Relaxed crystal structures

Ca2In (Pnma), relaxed in PBE:
{"group": "Pnma", "cell": {"a": 7.239, "b": 5.38, "c": 9.995}, "sites": [["Ca", "4c", 0.0345, 0.25, 0.2028], ["Ca", "4c", 0.1738, 0.25, 0.566], ["In", "4c", 0.2218, 0.25, 0.8889]]}

Ca2Sn (Pnma), relaxed in PBE:
{"group": "Pnma", "cell": {"a": 7.845, "b": 5.11, "c": 9.602}, "sites": [["Ca", "4c", 0.0218, 0.25, 0.1877], ["Ca", "4c", 0.1613, 0.25, 0.5705], ["Sn", "4c", 0.2476, 0.25, 0.8921]]}
